Relaxed structures from a DFT study of these cases:
- bis(ethylbenzene)molybdenum adsorbed on a full inhibitor layer of ethanol (bound by EtOH → C2H5O* + ½ H2; 6.7 per nm²) on bare TiN(100)
- the reaction [C2H5O]* + Mo(PhEt)2 → [C2H5O]Mo(PhEt)* + PhEt (Mo(PhEt)2 = bis(ethylbenzene)molybdenum) at a full inhibitor layer of ethanol (bound by EtOH → C2H5O* + ½ H2; 6.7 per nm²) on bare TiN(100)
- the reaction Mo(PhEt)2 → Mo(PhEt)* + PhEt* (Mo(PhEt)2 = bis(ethylbenzene)molybdenum) at a full inhibitor layer of ethanol (bound by EtOH → C2H5O* + ½ H2; 6.7 per nm²) on bare TiN(100)
- the reaction Mo(PhEt)2 → C16H19Mo* + H* (by C-H scission, on the surface's metal atoms; Mo(PhEt)2 = bis(ethylbenzene)molybdenum) at a full inhibitor layer of ethanol (bound by EtOH → C2H5O* + ½ H2; 6.7 per nm²) on bare TiN(100)
- bis(ethylbenzene)molybdenum adsorbed on a full inhibitor layer of ethanol (bound by EtOH → C2H5O* + ½ H2; 6.7 per nm²), less one molecule per cell, on bare TiN(100)
- the reaction [C2H5O]* + Mo(PhEt)2 → [C2H5O]Mo(PhEt)* + PhEt (Mo(PhEt)2 = bis(ethylbenzene)molybdenum) at a full inhibitor layer of ethanol (bound by EtOH → C2H5O* + ½ H2; 6.7 per nm²), less one molecule per cell, on bare TiN(100)
- the reaction Mo(PhEt)2 → Mo(PhEt)* + PhEt* (Mo(PhEt)2 = bis(ethylbenzene)molybdenum) at a full inhibitor layer of ethanol (bound by EtOH → C2H5O* + ½ H2; 6.7 per nm²), less one molecule per cell, on bare TiN(100)

They can include metastable forms and reference structures, such as a clean host or a free molecule. Learned potentials proposed many of the starting structures, and made any amorphous part.

A slab (C40H80MoN80O12Ti80), relaxed in r2SCAN+rVV10 with the first 80 atoms held:
293
Lattice="13.3585 0 0 0 13.3585 0 0 0 30" pbc="T T F"
N 0 0 6
N 6.679 0 6
Ti 4.676 0.668 6
Ti 11.355 0.668 6
N 2.672 1.336 6
N 9.351 1.336 6
Ti 0.668 2.004 6
Ti 7.347 2.004 6
N 5.343 2.672 6
N 12.023 2.672 6
Ti 3.34 3.34 6
Ti 10.019 3.34 6
N 1.336 4.008 6
N 8.015 4.008 6
Ti 6.011 4.676 6
Ti 12.691 4.676 6
N 4.008 5.343 6
N 10.687 5.343 6
Ti 2.004 6.011 6
Ti 8.683 6.011 6
N 0 6.679 6
N 6.679 6.679 6
Ti 4.676 7.347 6
Ti 11.355 7.347 6
N 2.672 8.015 6
N 9.351 8.015 6
Ti 0.668 8.683 6
Ti 7.347 8.683 6
N 5.343 9.351 6
N 12.023 9.351 6
Ti 3.34 10.019 6
Ti 10.019 10.019 6
N 1.336 10.687 6
N 8.015 10.687 6
Ti 6.011 11.355 6
Ti 12.691 11.355 6
N 4.008 12.023 6
N 10.687 12.023 6
Ti 2.004 12.691 6
Ti 8.683 12.691 6
Ti 0 0 8.112
Ti 6.679 0 8.112
N 4.676 0.668 8.112
N 11.355 0.668 8.112
Ti 2.672 1.336 8.112
Ti 9.351 1.336 8.112
N 0.668 2.004 8.112
N 7.347 2.004 8.112
Ti 5.343 2.672 8.112
Ti 12.023 2.672 8.112
N 3.34 3.34 8.112
N 10.019 3.34 8.112
Ti 1.336 4.008 8.112
Ti 8.015 4.008 8.112
N 6.011 4.676 8.112
N 12.691 4.676 8.112
Ti 4.008 5.343 8.112
Ti 10.687 5.343 8.112
N 2.004 6.011 8.112
N 8.683 6.011 8.112
Ti 0 6.679 8.112
Ti 6.679 6.679 8.112
N 4.676 7.347 8.112
N 11.355 7.347 8.112
Ti 2.672 8.015 8.112
Ti 9.351 8.015 8.112
N 0.668 8.683 8.112
N 7.347 8.683 8.112
Ti 5.343 9.351 8.112
Ti 12.023 9.351 8.112
N 3.34 10.019 8.112
N 10.019 10.019 8.112
Ti 1.336 10.687 8.112
Ti 8.015 10.687 8.112
N 6.011 11.355 8.112
N 12.691 11.355 8.112
Ti 4.008 12.023 8.112
Ti 10.687 12.023 8.112
N 2.004 12.691 8.112
N 8.683 12.691 8.112
Ti 4.664 0.634 10.23
Ti 11.392 0.688 10.229
N 9.357 1.333 10.236
Ti 0.672 1.976 10.239
Ti 7.346 2.005 10.224
N 5.344 2.671 10.242
Ti 3.337 3.327 10.227
Ti 10.026 3.366 10.216
N 1.334 4.014 10.242
Ti 12.66 4.645 10.213
Ti 6.019 4.709 10.219
Ti 2.043 6.044 10.218
Ti 8.681 5.975 10.216
N 0.004 6.672 10.23
Ti 4.661 7.323 10.222
Ti 11.354 7.353 10.217
N 9.348 8.009 10.23
Ti 0.665 8.689 10.224
Ti 7.344 8.685 10.218
N 5.341 9.352 10.24
N 12.02 9.353 10.249
Ti 3.336 10.014 10.233
Ti 10.022 10.032 10.209
N 1.335 10.702 10.239
Ti 6.021 11.385 10.221
Ti 12.678 11.356 10.231
N 10.68 12.036 10.233
Ti 2.01 12.73 10.241
Ti 8.655 12.656 10.211
N 6.676 0.007 10.26
N 2.676 1.34 10.269
N 12.028 2.668 10.264
N 8.015 4 10.259
N 4.011 5.336 10.267
N 10.687 5.349 10.258
N 6.682 6.685 10.26
N 2.672 8.024 10.26
N 8.01 10.678 10.258
N 4.002 12.017 10.273
N 0.003 13.348 10.267
Ti 9.354 1.349 12.199
Ti 5.352 2.663 12.209
Ti 1.342 4.008 12.219
Ti 13.354 6.709 12.197
Ti 9.36 8.023 12.201
Ti 5.335 9.349 12.206
Ti 1.329 10.665 12.216
N 4.679 0.672 12.329
N 11.351 0.685 12.291
N 0.681 2.008 12.323
N 7.351 2 12.306
N 3.343 3.337 12.302
N 10.027 3.324 12.301
N 6.029 4.665 12.297
N 12.704 4.689 12.287
N 1.992 6.014 12.333
N 8.691 6.019 12.296
N 4.674 7.365 12.305
N 11.358 7.355 12.3
N 0.657 8.689 12.319
N 7.346 8.686 12.288
N 3.329 10.006 12.32
N 10.015 10.009 12.302
N 6.014 11.336 12.294
N 12.679 11.344 12.31
Ti 10.655 11.998 12.286
N 1.991 12.694 12.345
N 8.677 12.691 12.288
Ti 4.011 5.347 12.532
Ti 10.708 5.34 12.532
Ti 6.706 6.68 12.529
Ti 11.994 9.371 12.548
Ti 4.002 12.036 12.548
Ti 6.71 13.343 12.546
Ti 13.339 13.331 12.468
Ti 12.037 2.679 12.569
Ti 8.014 4.008 12.553
Ti 2.666 8.012 12.621
Ti 8.007 10.659 12.599
Ti 2.685 1.37 12.658
O 4.126 5.22 14.339
O 6.735 6.824 14.346
O 6.765 0.066 14.379
O 12.13 2.762 14.375
O 8.06 3.923 14.36
O 10.73 5.458 14.356
O 2.604 7.967 14.434
O 12.009 9.324 14.381
O 8.028 10.622 14.375
O 3.995 11.854 14.365
O 10.696 12.267 14.386
H 11.678 12.541 14.394
O 2.757 1.492 14.461
H 0.779 0.414 14.569
H 10.372 0.937 14.552
H 1.349 3.715 14.71
H 0.157 5.074 14.714
H 8.933 13.235 14.723
C 13.211 13.22 14.74
H 4.334 9.879 14.83
H 12.727 7.493 14.939
H 6.265 8.737 14.895
C 9.983 0.004 14.987
H 10.338 7.359 14.996
H 0.526 8.831 15.003
H 6.201 1.916 15.053
H 4.629 3.418 15.126
H 5.927 4.634 15.095
H 12.54 0.617 15.156
H 8.517 2.142 15.234
H 9.013 6.19 15.192
C 12.842 8.563 15.206
H 5.028 0.604 15.275
C 6.09 0.851 15.324
H 9.762 3.4 15.349
C 0.528 4.205 15.257
C 4.859 4.483 15.279
C 10.101 6.315 15.269
H 5.06 7.496 15.282
C 6.138 7.699 15.254
C 3.886 10.787 15.262
H 0.866 11.405 15.335
C 8.68 3.218 15.394
H 2.825 10.537 15.406
C 12.758 3.23 15.529
H 2.825 6.245 15.474
H 1.229 6.961 15.572
C 2.298 7.191 15.566
C 0.093 12.076 15.733
H 3.13 0.023 15.815
C 2.661 1.009 15.78
H 9.462 8.994 15.833
C 8.088 10.632 15.763
H 12.557 11.448 15.792
H 1.609 0.87 16.014
H 10.241 10.558 15.985
H 13.163 2.373 16.081
H 7.998 11.668 16.105
H 12.006 3.714 16.164
H 0.961 4.552 16.199
H 7.22 10.091 16.157
C 9.359 9.987 16.27
H 5.606 11.318 16.402
C 10.174 0.055 16.491
C 6.764 7.56 16.631
H 7.813 7.851 16.609
C 4.554 11.11 16.58
C 6.621 0.637 16.733
H 4.267 2.169 16.685
C 8.106 3.625 16.739
C 4.507 4.886 16.702
C 10.582 6.039 16.682
C 12.528 8.754 16.674
H 7.677 0.894 16.802
H 10.045 1.082 16.843
C 3.219 1.929 16.838
H 7.056 3.342 16.809
H 11.663 6.172 16.754
H 11.17 13.082 16.779
H 2.651 2.859 16.873
H 3.452 4.719 16.917
H 8.176 4.705 16.869
H 4.72 5.939 16.869
C 2.666 7.893 16.856
H 3.728 8.14 16.88
H 11.484 8.528 16.875
H 10.345 5.016 16.974
H 6.708 6.526 16.969
H 2.095 8.813 16.981
H 12.723 9.778 16.992
H 9.456 12.784 17.016
H 6.499 12.96 17.044
H 4.103 11.981 17.056
C 0.527 12.445 17.159
H 12.771 0.94 17.339
H 13.148 8.091 17.285
H 4.474 10.266 17.27
H 6.077 1.263 17.444
H 5.092 4.303 17.418
H 10.102 6.715 17.394
H 6.246 8.192 17.359
H 9.319 9.879 17.358
H 1.728 10.67 17.393
H 8.646 3.139 17.557
H 2.448 7.241 17.706
C 0.129 0.284 17.814
H 3.116 1.434 17.806
C 1.43 11.604 17.852
H 10.206 11.462 18.6
C 0.717 0.69 19.041
H 10.279 0.739 19.035
H 11.544 9.401 18.956
C 2.006 11.977 19.094
C 10.918 11.421 19.415
Mo 13.122 12.039 19.396
H 0.425 1.631 19.494
C 11.679 10.248 19.615
H 2.716 11.317 19.581
C 1.672 13.222 19.677
H 8.326 12.754 19.835
C 10.226 0.419 20.077
H 8.17 1.087 20.315
C 11.076 12.551 20.265
C 8.763 0.181 20.456
H 2.11 0.162 20.622
C 12.643 10.19 20.648
H 10.641 1.234 20.677
H 13.247 9.301 20.783
C 12.011 12.461 21.329
C 12.805 11.304 21.512
H 8.672 13.229 21.498
H 12.16 13.32 21.975
H 0.189 11.279 22.301

A slab (C32H70MoN80O12Ti80), relaxed in r2SCAN+rVV10 with the first 80 atoms held:
275
Lattice="13.3585 0 0 0 13.3585 0 0 0 30" pbc="T T F"
N 0 0 6
N 6.679 0 6
Ti 4.676 0.668 6
Ti 11.355 0.668 6
N 2.672 1.336 6
N 9.351 1.336 6
Ti 0.668 2.004 6
Ti 7.347 2.004 6
N 5.343 2.672 6
N 12.023 2.672 6
Ti 3.34 3.34 6
Ti 10.019 3.34 6
N 1.336 4.008 6
N 8.015 4.008 6
Ti 6.011 4.676 6
Ti 12.691 4.676 6
N 4.008 5.343 6
N 10.687 5.343 6
Ti 2.004 6.011 6
Ti 8.683 6.011 6
N 0 6.679 6
N 6.679 6.679 6
Ti 4.676 7.347 6
Ti 11.355 7.347 6
N 2.672 8.015 6
N 9.351 8.015 6
Ti 0.668 8.683 6
Ti 7.347 8.683 6
N 5.343 9.351 6
N 12.023 9.351 6
Ti 3.34 10.019 6
Ti 10.019 10.019 6
N 1.336 10.687 6
N 8.015 10.687 6
Ti 6.011 11.355 6
Ti 12.691 11.355 6
N 4.008 12.023 6
N 10.687 12.023 6
Ti 2.004 12.691 6
Ti 8.683 12.691 6
Ti 0 0 8.112
Ti 6.679 0 8.112
N 4.676 0.668 8.112
N 11.355 0.668 8.112
Ti 2.672 1.336 8.112
Ti 9.351 1.336 8.112
N 0.668 2.004 8.112
N 7.347 2.004 8.112
Ti 5.343 2.672 8.112
Ti 12.023 2.672 8.112
N 3.34 3.34 8.112
N 10.019 3.34 8.112
Ti 1.336 4.008 8.112
Ti 8.015 4.008 8.112
N 6.011 4.676 8.112
N 12.691 4.676 8.112
Ti 4.008 5.343 8.112
Ti 10.687 5.343 8.112
N 2.004 6.011 8.112
N 8.683 6.011 8.112
Ti 0 6.679 8.112
Ti 6.679 6.679 8.112
N 4.676 7.347 8.112
N 11.355 7.347 8.112
Ti 2.672 8.015 8.112
Ti 9.351 8.015 8.112
N 0.668 8.683 8.112
N 7.347 8.683 8.112
Ti 5.343 9.351 8.112
Ti 12.023 9.351 8.112
N 3.34 10.019 8.112
N 10.019 10.019 8.112
Ti 1.336 10.687 8.112
Ti 8.015 10.687 8.112
N 6.011 11.355 8.112
N 12.691 11.355 8.112
Ti 4.008 12.023 8.112
Ti 10.687 12.023 8.112
N 2.004 12.691 8.112
N 8.683 12.691 8.112
Ti 4.67 0.64 10.217
Ti 11.351 0.683 10.212
N 9.347 1.339 10.234
Ti 0.67 2.004 10.21
Ti 7.343 1.999 10.229
N 5.346 2.672 10.243
Ti 3.344 3.33 10.223
Ti 10.025 3.366 10.218
N 1.332 4.018 10.227
Ti 6.009 4.708 10.229
Ti 12.652 4.65 10.207
Ti 2.047 6.032 10.213
Ti 8.692 5.986 10.229
N 0.004 6.669 10.235
Ti 4.657 7.328 10.23
Ti 11.352 7.358 10.204
Ti 0.668 8.685 10.221
Ti 3.343 10.005 10.212
Ti 10.037 10.034 10.226
N 1.334 10.696 10.234
Ti 12.656 11.33 10.21
Ti 6.004 11.387 10.227
Ti 2.048 12.71 10.212
Ti 8.683 12.672 10.22
N 0.006 13.347 10.228
N 6.682 0.004 10.263
N 2.675 1.34 10.257
N 12.021 2.668 10.255
N 8.009 4.003 10.264
N 4.009 5.335 10.268
N 10.687 5.35 10.261
N 6.679 6.676 10.263
N 2.67 8.019 10.258
N 9.347 8.016 10.263
Ti 7.346 8.671 10.291
N 5.35 9.349 10.267
N 12.026 9.346 10.255
N 8.016 10.691 10.264
N 4.009 12.014 10.27
N 10.687 12.032 10.264
Ti 0 0.017 12.191
Ti 9.347 1.338 12.205
Ti 5.343 2.663 12.214
Ti 1.328 3.994 12.197
Ti 0.001 6.697 12.201
N 7.355 8.697 12.238
Ti 1.333 10.674 12.21
N 4.665 0.673 12.321
N 11.365 0.685 12.286
N 0.664 2.004 12.286
N 7.343 1.998 12.301
N 3.332 3.33 12.309
N 10.026 3.329 12.291
N 6 4.647 12.335
N 12.71 4.676 12.299
N 1.982 6.001 12.308
N 8.697 5.994 12.294
N 4.646 7.33 12.314
N 11.36 7.356 12.311
Ti 9.377 7.997 12.315
N 0.666 8.683 12.307
Ti 5.324 9.347 12.305
N 3.341 9.994 12.314
N 10.045 10.034 12.298
N 6.004 11.37 12.316
N 12.715 11.361 12.318
N 1.983 12.69 12.295
N 8.686 12.71 12.328
Ti 8.039 10.731 12.412
Ti 2.655 1.338 12.54
Ti 8.012 4.019 12.528
Ti 10.718 5.323 12.529
Ti 6.678 6.693 12.473
Ti 2.661 8.003 12.55
Ti 3.997 12.031 12.545
Ti 10.73 12.041 12.532
Ti 12.031 2.669 12.558
Ti 3.982 5.327 12.582
Ti 12.029 9.361 12.554
Ti 6.672 13.353 12.573
Mo 7.353 8.627 14.202
O 6.546 0.136 14.41
O 2.458 1.348 14.364
O 12.061 2.68 14.367
O 8.111 3.831 14.356
O 3.862 5.146 14.407
O 10.781 5.474 14.361
O 2.492 7.933 14.394
O 12.068 9.386 14.384
O 8.003 10.511 14.416
O 3.735 11.859 14.373
O 10.826 12.273 14.356
O 6.782 6.747 14.482
H 1.724 11.518 14.495
H 10.775 0.908 14.791
H 4.791 1.134 14.787
H 8.402 1.848 14.772
H 0.524 7.461 14.762
H 2.749 10.111 14.822
H 0.491 1.392 14.908
H 6.282 2.104 14.905
H 9.843 2.887 14.857
H 10.84 7.462 14.862
H 4.873 9.655 14.879
H 3.294 3.26 14.984
H 13.112 5.054 14.963
H 1.711 6.144 14.959
C 2.666 11.191 14.986
C 5.834 1.119 15.125
C 8.775 2.839 15.088
H 0.984 3.774 15.129
C 1.542 7.212 15.13
C 1.442 0.966 15.25
C 10.404 6.515 15.217
H 9.311 6.618 15.169
H 12.8 11.115 15.187
H 1.329 13.236 15.223
C 10.486 13.309 15.237
H 4.967 3.68 15.312
C 3.943 4.077 15.316
H 6.552 4.912 15.297
H 0.521 9.706 15.266
C 12.835 10.03 15.362
H 9.731 10.956 15.407
H 9.395 13.319 15.382
C 12.327 3.195 15.635
C 0.082 4.214 15.571
C 6.411 5.944 15.607
C 8.7 10.705 15.649
H 5.354 6.127 15.762
H 5.943 11.643 15.831
C 5.142 9.665 15.929
H 11.42 3.668 16.025
H 9.24 8.646 15.994
H 8.229 11.544 16.169
H 12.588 2.369 16.309
H 4.309 7.739 16.285
H 12.274 13.133 16.432
C 8.644 9.434 16.468
C 5.701 10.813 16.483
C 2.542 11.473 16.483
C 5.855 0.876 16.623
C 8.559 2.993 16.581
H 0.339 4.578 16.569
C 1.603 7.508 16.62
H 7.61 9.101 16.636
C 11.19 13.156 16.574
C 1.748 1.41 16.671
C 3.575 4.479 16.735
H 8.257 5.99 16.737
H 11.938 6.239 16.712
C 10.85 6.282 16.65
C 4.786 8.596 16.74
H 2.96 12.451 16.711
H 1.664 2.49 16.779
H 7.495 3.031 16.821
H 2.542 4.821 16.789
H 1.58 8.581 16.813
C 12.321 9.707 16.75
H 1.493 11.474 16.79
H 5.221 0.029 16.883
H 2.766 1.124 16.943
H 9.022 3.908 16.946
C 7.2 6.209 16.866
H 12.357 8.633 16.932
H 11.288 10.038 16.854
H 6.871 0.681 16.974
H 5.475 1.757 17.148
H 9.001 2.148 17.116
H 4.215 5.276 17.118
H 10.45 5.35 17.051
H 0.749 7.049 17.124
H 2.509 7.102 17.065
H 3.072 10.731 17.079
H 10.895 12.235 17.079
H 10.95 0.64 17.227
H 7.081 7.227 17.233
H 10.507 7.099 17.289
H 1.059 0.937 17.375
H 3.681 3.616 17.397
H 9.053 9.588 17.469
H 12.922 10.207 17.514
H 6.819 5.541 17.644
C 5.929 10.867 17.85
C 5.01 8.662 18.109
H 6.37 11.757 18.289
H 4.73 7.827 18.746
C 5.59 9.795 18.682
C 5.774 9.895 20.17
H 6.662 10.494 20.392
H 4.375 11.532 20.452
H 5.946 8.9 20.588
H 3.657 9.935 20.649
C 4.553 10.528 20.843
H 4.69 10.6 21.924

A slab (C38H75MoN80O11Ti80), relaxed in r2SCAN+rVV10 with the first 80 atoms held:
285
Lattice="13.3585 0 0 0 13.3585 0 0 0 30" pbc="T T F"
N 0 0 6
N 6.679 0 6
Ti 4.676 0.668 6
Ti 11.355 0.668 6
N 2.672 1.336 6
N 9.351 1.336 6
Ti 0.668 2.004 6
Ti 7.347 2.004 6
N 5.343 2.672 6
N 12.023 2.672 6
Ti 3.34 3.34 6
Ti 10.019 3.34 6
N 1.336 4.008 6
N 8.015 4.008 6
Ti 6.011 4.676 6
Ti 12.691 4.676 6
N 4.008 5.343 6
N 10.687 5.343 6
Ti 2.004 6.011 6
Ti 8.683 6.011 6
N 0 6.679 6
N 6.679 6.679 6
Ti 4.676 7.347 6
Ti 11.355 7.347 6
N 2.672 8.015 6
N 9.351 8.015 6
Ti 0.668 8.683 6
Ti 7.347 8.683 6
N 5.343 9.351 6
N 12.023 9.351 6
Ti 3.34 10.019 6
Ti 10.019 10.019 6
N 1.336 10.687 6
N 8.015 10.687 6
Ti 6.011 11.355 6
Ti 12.691 11.355 6
N 4.008 12.023 6
N 10.687 12.023 6
Ti 2.004 12.691 6
Ti 8.683 12.691 6
Ti 0 0 8.112
Ti 6.679 0 8.112
N 4.676 0.668 8.112
N 11.355 0.668 8.112
Ti 2.672 1.336 8.112
Ti 9.351 1.336 8.112
N 0.668 2.004 8.112
N 7.347 2.004 8.112
Ti 5.343 2.672 8.112
Ti 12.023 2.672 8.112
N 3.34 3.34 8.112
N 10.019 3.34 8.112
Ti 1.336 4.008 8.112
Ti 8.015 4.008 8.112
N 6.011 4.676 8.112
N 12.691 4.676 8.112
Ti 4.008 5.343 8.112
Ti 10.687 5.343 8.112
N 2.004 6.011 8.112
N 8.683 6.011 8.112
Ti 0 6.679 8.112
Ti 6.679 6.679 8.112
N 4.676 7.347 8.112
N 11.355 7.347 8.112
Ti 2.672 8.015 8.112
Ti 9.351 8.015 8.112
N 0.668 8.683 8.112
N 7.347 8.683 8.112
Ti 5.343 9.351 8.112
Ti 12.023 9.351 8.112
N 3.34 10.019 8.112
N 10.019 10.019 8.112
Ti 1.336 10.687 8.112
Ti 8.015 10.687 8.112
N 6.011 11.355 8.112
N 12.691 11.355 8.112
Ti 4.008 12.023 8.112
Ti 10.687 12.023 8.112
N 2.004 12.691 8.112
N 8.683 12.691 8.112
Ti 4.676 0.639 10.221
Ti 11.362 0.71 10.217
N 9.349 1.332 10.243
Ti 0.67 2.005 10.223
Ti 7.352 2.008 10.228
N 5.346 2.673 10.245
Ti 3.34 3.334 10.226
Ti 10.023 3.366 10.225
N 1.333 4.021 10.238
Ti 12.651 4.64 10.219
Ti 6.018 4.711 10.222
Ti 2.041 6.039 10.22
Ti 8.677 5.978 10.227
N 0.003 6.668 10.236
Ti 4.667 7.319 10.222
Ti 11.353 7.361 10.222
N 9.346 8.006 10.236
Ti 0.667 8.685 10.22
Ti 7.347 8.682 10.223
N 5.343 9.351 10.245
Ti 3.335 10.01 10.222
Ti 10.02 10.02 10.22
N 1.339 10.698 10.232
Ti 12.682 11.316 10.218
Ti 6.015 11.384 10.221
N 10.684 12.033 10.237
Ti 2.04 12.721 10.212
Ti 8.645 12.657 10.211
N 0.003 13.348 10.237
N 6.678 0.006 10.265
N 2.677 1.343 10.258
N 12.02 2.669 10.264
N 8.013 4.002 10.264
N 4.01 5.337 10.267
N 10.684 5.351 10.266
N 6.682 6.685 10.263
N 2.673 8.021 10.257
N 12.021 9.346 10.255
N 8.011 10.678 10.259
N 4.01 12.016 10.266
Ti 13.352 0.016 12.21
Ti 9.357 1.331 12.214
Ti 5.343 2.669 12.214
Ti 1.33 3.992 12.218
Ti 13.354 6.703 12.204
Ti 9.36 8.028 12.215
Ti 5.342 9.35 12.212
Ti 1.327 10.679 12.211
Ti 10.694 12.006 12.212
N 4.673 0.681 12.315
N 11.35 0.652 12.348
N 0.665 2.002 12.301
N 7.349 1.999 12.303
N 3.336 3.333 12.31
N 10.024 3.324 12.313
N 6.019 4.665 12.308
N 12.698 4.677 12.314
N 1.987 6.016 12.33
N 8.681 6.018 12.303
N 4.672 7.363 12.31
N 11.362 7.363 12.309
N 0.66 8.687 12.309
N 7.347 8.69 12.309
N 3.335 10.01 12.306
N 10.031 10.016 12.31
N 6.015 11.336 12.308
N 12.694 11.367 12.347
N 1.987 12.691 12.319
N 8.698 12.692 12.321
Ti 10.705 5.338 12.538
Ti 3.992 5.353 12.543
Ti 3.991 12.028 12.541
Ti 2.674 1.342 12.556
Ti 12.022 2.66 12.602
Ti 8.007 4.004 12.565
Ti 6.696 6.679 12.568
Ti 2.672 8.03 12.574
Ti 12.022 9.355 12.582
Ti 8.01 10.672 12.563
Ti 6.695 13.352 12.563
O 6.663 0.092 14.372
O 2.559 1.318 14.38
O 12.09 2.645 14.409
O 8.042 3.88 14.373
O 4.03 5.187 14.361
O 10.691 5.528 14.359
O 6.682 6.812 14.371
O 2.576 8.022 14.395
O 12.12 9.412 14.409
O 8.155 10.678 14.372
O 3.99 11.864 14.358
H 4.345 3.215 14.809
H 0.128 4.934 14.755
H 10.305 7.502 14.787
H 4.319 9.897 14.825
H 10.066 11.199 14.922
H 1.224 3.528 14.978
H 0.675 9.815 15.04
H 0.679 0.916 15.068
H 5.716 4.322 15.124
H 2.087 6.192 15.141
H 6.444 8.724 15.055
H 4.903 0.648 15.246
H 6.173 1.89 15.211
H 8.529 2.055 15.162
C 4.624 4.217 15.183
H 9 6.343 15.169
C 10.088 6.491 15.184
H 0.787 7.408 15.186
C 4.529 10.904 15.225
H 1.846 12.926 15.158
C 1.729 0.653 15.29
C 8.708 3.131 15.349
H 9.786 3.309 15.254
C 1.871 7.248 15.33
H 5.041 7.636 15.254
C 6.137 7.697 15.313
C 12.986 10.028 15.323
H 5.62 11.036 15.271
H 12.85 11.121 15.275
C 9.029 11.247 15.306
C 5.981 0.815 15.36
C 0.388 4.098 15.406
H 8.763 12.305 15.439
C 12.53 3.217 15.606
H 11.715 3.819 16.025
H 12.747 2.415 16.324
H 12.431 0.24 16.384
H 0.726 4.514 16.359
H 9.248 9.456 16.474
H 2.824 10.877 16.539
H 10.151 1.201 16.61
C 4.15 4.343 16.618
C 10.635 6.402 16.596
H 11.725 6.467 16.582
C 8.951 10.497 16.62
C 3.906 11.014 16.603
C 6.461 0.4 16.737
C 2.077 1.05 16.712
C 8.222 3.506 16.738
H 3.064 4.25 16.673
C 6.619 7.366 16.712
C 2.271 7.611 16.745
C 12.717 9.529 16.728
H 7.525 0.616 16.844
H 2.006 2.133 16.828
H 7.698 7.508 16.795
H 12.818 8.444 16.768
H 3.102 0.753 16.942
H 7.173 3.236 16.875
H 8.313 4.584 16.881
H 3.34 7.436 16.885
H 6.318 12.686 16.884
H 4.431 5.31 17.037
H 6.389 6.328 16.959
H 2.065 8.661 16.954
H 11.707 9.796 17.041
H 7.927 10.513 17.002
H 4.104 11.994 17.042
H 10.351 5.454 17.058
H 4.592 3.555 17.233
H 10.249 7.215 17.216
C 11.833 0.001 17.257
H 4.31 10.246 17.268
C 10.532 0.545 17.384
H 1.4 0.582 17.431
H 6.133 8.016 17.445
H 0.066 9.964 17.436
H 9.608 10.954 17.363
H 5.915 0.938 17.517
H 8.816 3.002 17.506
H 1.724 6.999 17.467
H 13.355 12.123 18.186
H 0.502 3.066 18.291
C 12.352 12.521 18.272
H 11.564 4.05 18.381
C 9.747 0.234 18.522
H 8.757 0.66 18.635
C 13.201 2.829 19.115
C 11.9 3.385 19.167
Mo 11.704 1.106 19.266
C 11.556 12.2 19.399
H 7.838 11.346 19.476
C 10.243 12.727 19.535
H 9.113 10.259 20.019
H 1.273 1.523 20.095
C 0.28 1.954 20.139
C 11.034 3.055 20.236
H 11.951 11.553 20.175
H 10.028 3.462 20.262
C 8.494 11.109 20.315
C 9.362 12.316 20.678
H 8.722 13.157 20.962
C 12.769 1.633 21.208
H 7.873 10.803 21.158
C 11.455 2.173 21.268
H 9.984 12.082 21.547
H 13.094 0.946 21.982
H 9.519 1.888 22.102
C 10.56 1.881 22.436
H 10.767 0.873 22.807
H 10.522 3.908 23.214
C 10.749 2.898 23.563
H 11.78 2.894 23.92
H 10.095 2.675 24.408
